Relaxed structures: I41/amd Sn(100) on R-3m Bi(01-12)

6 cells of Sn(100) on 5 of Bi(01-12), with [011] along [20-2-1]; the film is strained by −0.8% and −2.1% in the plane and +1.1% along its normal. The learned potential PET-MAD placed the film on the substrate, for up to three pairs of terminations. DFT then relaxed up to 6 Å on each side of the interface, with the rest of the substrate held and the rest of the film rigid, and the same atoms of each slab alone.

The interface (Bi40Sn48), relaxed in r2SCAN+rVV10:
88
Lattice="4.5237 4.7916 0 -13.5711 9.5832 0 0 0 34.56" pbc="T T F"
Bi -0.009 3.027 6.514
Bi -9.057 7.819 6.514
Bi -4.533 7.819 6.514
Bi -0.009 7.819 6.514
Bi -9.057 12.61 6.514
Bi -6.794 5.047 6.577
Bi -2.271 5.047 6.577
Bi 2.253 5.047 6.577
Bi -11.318 9.839 6.577
Bi -6.794 9.839 6.577
Bi -0.007 2.61 9.591
Bi -6.793 5.342 9.628
Bi -2.27 5.342 9.628
Bi 2.254 5.342 9.628
Bi -9.055 7.401 9.591
Bi -4.531 7.401 9.591
Bi -0.007 7.401 9.591
Bi -11.317 10.134 9.628
Bi -6.793 10.134 9.628
Bi -9.055 12.193 9.591
Bi -6.804 4.949 12.941
Bi -4.551 7.704 12.913
Bi -8.989 7.792 12.912
Bi 0.071 7.797 12.947
Bi -9.063 12.461 12.947
Bi -0.004 2.978 12.951
Bi 2.3 4.968 12.991
Bi -2.204 5.077 12.975
Bi -11.338 9.738 12.983
Bi -6.717 9.832 12.951
Bi -0.001 2.612 16.139
Bi -6.831 5.274 16.088
Bi -4.593 7.366 16.122
Bi -8.949 7.457 16.071
Bi 0.142 7.504 16.107
Bi -11.398 10.028 16.139
Bi -6.655 10.152 16.139
Bi 2.291 5.314 16.163
Bi -2.17 5.492 16.221
Bi -9.075 12.034 16.216
Sn -1.033 3.078 19.242
Sn -4.072 3.803 19.238
Sn -2.619 6.449 19.245
Sn -5.61 7.276 19.238
Sn -8.657 8.077 19.25
Sn -8.563 11.082 19.231
Sn 3.433 4.859 19.264
Sn -11.628 8.928 19.253
Sn -2.52 9.449 19.267
Sn -5.57 10.254 19.265
Sn 1.959 2.298 19.479
Sn 0.432 5.642 19.464
Sn -1.78 3.255 22.218
Sn -4.814 4.039 22.196
Sn 4.175 4.683 22.227
Sn -1.867 6.26 22.207
Sn -4.873 7.071 22.186
Sn -7.888 7.867 22.202
Sn -10.886 8.689 22.206
Sn -3.295 9.655 22.211
Sn -6.307 10.451 22.202
Sn -9.309 11.262 22.201
Sn 1.202 2.467 22.313
Sn 1.19 5.47 22.304
Sn 1.947 2.275 25.178
Sn -1.069 3.073 25.178
Sn -4.084 3.872 25.178
Sn 3.464 4.861 25.175
Sn 0.448 5.659 25.175
Sn -2.567 6.458 25.175
Sn -5.583 7.257 25.175
Sn -8.599 8.055 25.175
Sn -11.615 8.854 25.175
Sn -2.576 9.462 25.178
Sn -5.592 10.261 25.178
Sn -8.608 11.059 25.178
Sn 1.236 2.457 28.094
Sn -1.78 3.255 28.094
Sn -4.795 4.054 28.094
Sn 4.174 4.679 28.088
Sn 1.158 5.478 28.088
Sn -1.858 6.277 28.088
Sn -4.873 7.075 28.088
Sn -7.889 7.874 28.088
Sn -10.905 8.672 28.088
Sn -3.287 9.644 28.094
Sn -6.303 10.443 28.094
Sn -9.319 11.241 28.094

The strained slab of I41/amd Sn(100) alone (Sn48), relaxed in r2SCAN+rVV10:
48
Lattice="4.5237 4.7916 0 -13.5711 9.5832 0 0 0 22.4" pbc="T T F"
Sn -4.064 3.866 6.849
Sn 3.467 4.861 6.842
Sn 0.45 5.659 6.846
Sn -2.566 6.458 6.843
Sn -5.582 7.256 6.844
Sn -8.597 8.055 6.844
Sn -11.612 8.854 6.843
Sn -5.571 10.255 6.849
Sn 1.968 2.27 6.851
Sn -1.048 3.068 6.85
Sn -2.556 9.456 6.851
Sn -8.587 11.054 6.853
Sn 1.234 2.46 9.726
Sn -1.781 3.259 9.726
Sn -4.797 4.057 9.725
Sn 4.19 4.673 9.72
Sn 1.175 5.471 9.723
Sn -1.841 6.27 9.721
Sn -4.857 7.068 9.722
Sn -7.873 7.867 9.722
Sn -10.889 8.665 9.721
Sn -3.289 9.647 9.726
Sn -6.305 10.445 9.725
Sn -9.322 11.244 9.728
Sn 1.956 2.267 12.668
Sn -1.06 3.066 12.668
Sn -4.076 3.864 12.668
Sn 3.473 4.853 12.666
Sn 0.457 5.652 12.666
Sn -2.559 6.451 12.666
Sn -5.574 7.249 12.666
Sn -8.59 8.048 12.666
Sn -11.606 8.846 12.666
Sn -2.568 9.455 12.668
Sn -5.584 10.253 12.668
Sn -8.599 11.052 12.668
Sn 1.245 2.449 15.585
Sn -1.771 3.248 15.585
Sn -4.787 4.046 15.585
Sn 4.183 4.672 15.579
Sn 1.167 5.47 15.579
Sn -1.849 6.269 15.579
Sn -4.865 7.068 15.579
Sn -7.88 7.866 15.579
Sn -10.896 8.665 15.579
Sn -3.279 9.637 15.585
Sn -6.295 10.435 15.585
Sn -9.31 11.234 15.585
